Relaxed structures: I4/mmm HfH2(101) on P4/mbm Mo3B2(100)

2 cells of HfH2(101) on 1 of Mo3B2(100), with [11-1] along [001]; the film is strained by +4.2% and −4.9% in the plane and +0.4% along its normal. The learned potential PET-MAD placed the film on the substrate, for up to three pairs of terminations. DFT then relaxed up to 6 Å on each side of the interface, with the rest of the substrate held and the rest of the film rigid, and the same atoms of each slab alone.

The interface (8 B, 16 H, 8 Hf and 12 Mo atoms), relaxed in r2SCAN+rVV10:
44
Lattice="3.1421 0 0 0 6.0104 0 0 0 35.84" pbc="T T F"
Mo 3.138 0.13 6.996
B 3.139 2.267 7.69
Mo 1.573 4.006 8.017
Mo 1.57 0.981 8.846
B 3.141 5.27 9.19
Mo 3.14 2.999 9.918
B 0 0.673 10.611
Mo 1.571 4.98 10.952
Mo 1.571 1.969 11.88
B 0 3.682 12.236
Mo 0 0 12.913
B 3.142 2.332 13.587
Mo 1.57 4.047 13.959
Mo 1.57 1.016 14.859
B 3.141 5.345 15.275
Mo 3.141 3.026 15.908
B 3.141 0.645 16.614
Mo 1.57 4.992 17.022
Mo 1.57 1.947 17.67
B 3.14 3.746 18.211
Hf 3.139 0.079 19.293
H 1.569 1.423 19.414
Hf 1.569 3.409 20.042
H 1.569 5.396 20.384
H 0.001 2.181 20.645
H 0.001 4.302 21.186
H 0.008 0.209 21.822
H 1.579 3.077 22.033
Hf 0.008 2.017 22.622
Hf 1.581 5.117 22.568
H 1.588 0.971 23.291
H 0.022 3.983 23.333
H 0.052 1.844 24.638
H 1.623 4.849 24.638
Hf 1.639 0.763 25.319
Hf 0.068 3.768 25.319
H 1.656 2.674 26.065
H 0.085 5.679 26.065
H 1.739 0.541 27.398
H 0.168 3.546 27.398
Hf 1.748 2.448 28.086
Hf 0.176 5.454 28.086
H 0.179 1.399 28.891
H 1.75 4.404 28.891

The slab of P4/mbm Mo3B2(100) alone (8 B and 12 Mo atoms), relaxed in r2SCAN+rVV10:
20
Lattice="3.1421 0 0 0 6.0104 0 0 0 25.6" pbc="T T F"
Mo 3.138 0.13 7.281
B 3.139 2.267 7.975
Mo 1.573 4.006 8.302
Mo 1.57 0.981 9.131
B 3.141 5.27 9.475
Mo 3.14 2.999 10.203
B 0 0.673 10.897
Mo 1.571 4.98 11.237
Mo 1.571 1.969 12.165
B 0 3.682 12.522
Mo 0 0 13.198
B 0 2.331 13.876
Mo 1.571 4.074 14.237
Mo 1.571 1.016 15.128
B 0 5.342 15.602
Mo 0 2.988 16.175
B 0 0.663 16.942
Mo 1.571 4.974 17.304
Mo 1.571 2.054 17.997
B 0 3.631 18.351

The strained slab of I4/mmm HfH2(101) alone (16 H and 8 Hf atoms), relaxed in r2SCAN+rVV10:
24
Lattice="3.1421 0 0 0 6.0104 0 0 0 23.04" pbc="T T F"
H 1.494 1.586 6.588
H 3.065 4.591 6.588
Hf 3.062 0.535 7.453
Hf 1.491 3.54 7.453
H 3.071 2.441 8.086
H 1.5 5.446 8.086
H 3.113 0.299 9.423
H 1.542 3.304 9.423
Hf 3.124 2.19 10.162
Hf 1.553 5.195 10.162
H 1.563 1.087 10.847
H 3.134 4.092 10.847
H 0.04 1.899 12.188
H 1.611 4.905 12.188
Hf 1.626 0.818 12.869
Hf 0.055 3.824 12.869
H 1.643 2.729 13.615
H 0.072 5.735 13.615
H 1.726 0.597 14.948
H 0.155 3.602 14.948
Hf 1.735 2.504 15.636
Hf 0.164 5.509 15.636
H 0.167 1.455 16.441
H 1.738 4.46 16.441

The interface (8 B, 16 H, 8 Hf and 12 Mo atoms), relaxed in r2SCAN+rVV10:
44
Lattice="3.1421 0 0 0 6.0104 0 0 0 35.84" pbc="T T F"
Mo 1.572 0.924 7.048
B 0 5.398 7.396
Mo 0.003 3.009 7.804
B 0.001 0.691 8.625
Mo 1.571 4.936 8.98
Mo 1.571 1.992 9.803
B 3.141 3.67 10.21
Mo 0 6.007 10.918
B 0 2.329 11.546
Mo 1.571 4.043 11.93
Mo 1.571 1.051 12.819
B 0 5.328 13.232
Mo 3.142 2.996 13.878
B 0.001 0.668 14.563
Mo 1.571 5.012 14.938
Mo 1.572 1.92 15.808
B 0 3.69 16.15
Mo 0 0.056 17.011
B 0 2.368 17.482
Mo 1.571 4.015 17.706
H 3.142 0.3 18.966
Hf 1.569 1.539 19.25
H 1.572 3.549 19.454
Hf 0.001 4.617 20.013
H 0.003 2.516 20.39
H 1.573 5.758 20.519
H 1.583 1.59 21.751
H 0.012 4.617 21.976
Hf 0.011 2.65 22.486
Hf 1.582 5.725 22.528
H 0.02 0.768 23.208
H 1.594 3.759 23.235
H 0.053 2.833 24.563
H 1.624 5.838 24.563
Hf 0.068 0.909 25.244
Hf 1.639 3.914 25.244
H 1.656 2.003 25.99
H 0.085 5.008 25.99
H 0.168 1.131 27.323
H 1.739 4.136 27.323
Hf 1.748 2.229 28.011
Hf 0.177 5.234 28.011
H 1.751 0.273 28.816
H 0.18 3.278 28.816

The slab of P4/mbm Mo3B2(100) alone (8 B and 12 Mo atoms), relaxed in r2SCAN+rVV10:
20
Lattice="3.1421 0 0 0 6.0104 0 0 0 24" pbc="T T F"
Mo 1.572 0.924 6.66
B 0 5.398 7.007
Mo 0.003 3.009 7.416
B 0.001 0.691 8.237
Mo 1.571 4.936 8.592
Mo 1.571 1.992 9.415
B 3.141 3.67 9.822
Mo 0 6.007 10.53
B 0 2.329 11.157
Mo 1.571 4.043 11.541
Mo 1.571 1.039 12.429
B 0 5.331 12.851
Mo 0 3.014 13.49
B 0 0.67 14.171
Mo 1.571 5.013 14.601
Mo 1.571 1.904 15.37
B 0 3.695 15.756
Mo 0 0.054 16.628
B 0 2.389 16.992
Mo 1.571 3.973 17.317

The interface (8 B, 16 H, 8 Hf and 12 Mo atoms), relaxed in r2SCAN+rVV10:
44
Lattice="3.1421 0 0 0 6.0104 0 0 0 35.84" pbc="T T F"
B 0.002 2.411 6.875
Mo 1.569 3.976 7.183
Mo 1.571 1.036 7.876
B 0.001 5.343 8.29
Mo 3.141 3.031 9.029
B 0 0.703 9.591
Mo 1.573 5.011 10.063
Mo 1.571 1.947 10.972
B 0 3.688 11.32
Mo 0 0 11.995
B 0 2.325 12.675
Mo 1.572 4.016 13.033
Mo 1.572 1.052 13.961
B 0.001 5.34 14.28
Mo 0.001 3.001 15.032
B 0.001 0.716 15.696
Mo 1.573 4.986 15.992
Mo 1.573 1.94 17.018
B 0.001 3.703 17.235
Mo 0.003 5.846 17.942
H 1.574 2.236 18.996
Hf 0.002 3.358 19.658
H 0.006 5.344 19.656
Hf 1.576 0.456 20.12
H 1.577 4.408 20.64
H 0.006 1.571 20.714
H 0.017 3.446 21.95
H 1.588 0.453 22.127
Hf 0.015 1.547 22.725
Hf 1.588 4.502 22.694
H 1.596 2.619 23.41
H 0.029 5.614 23.428
H 0.064 1.699 24.767
H 1.635 4.704 24.767
Hf 1.65 2.78 25.448
Hf 0.079 5.785 25.448
H 1.667 0.869 26.194
H 0.096 3.874 26.194
H 1.75 3.002 27.527
H 0.179 6.007 27.527
Hf 1.759 1.095 28.215
Hf 0.188 4.1 28.215
H 0.191 2.144 29.021
H 1.762 5.149 29.021

The slab of P4/mbm Mo3B2(100) alone (8 B and 12 Mo atoms), relaxed in r2SCAN+rVV10:
20
Lattice="3.1421 0 0 0 6.0104 0 0 0 25.6" pbc="T T F"
B 0.002 2.411 7.28
Mo 1.569 3.976 7.587
Mo 1.571 1.036 8.28
B 0.001 5.343 8.694
Mo 3.141 3.031 9.433
B 0 0.703 9.995
Mo 1.573 5.011 10.467
Mo 1.571 1.947 11.376
B 0 3.688 11.724
Mo 0 0 12.399
B 0 2.327 13.072
Mo 1.571 4.036 13.445
Mo 1.571 1.034 14.367
B 0 5.341 14.71
Mo 0 3.016 15.407
B 0 0.701 16.113
Mo 1.571 4.992 16.463
Mo 1.571 1.95 17.303
B 0 3.744 17.624
Mo 0.001 5.917 18.341
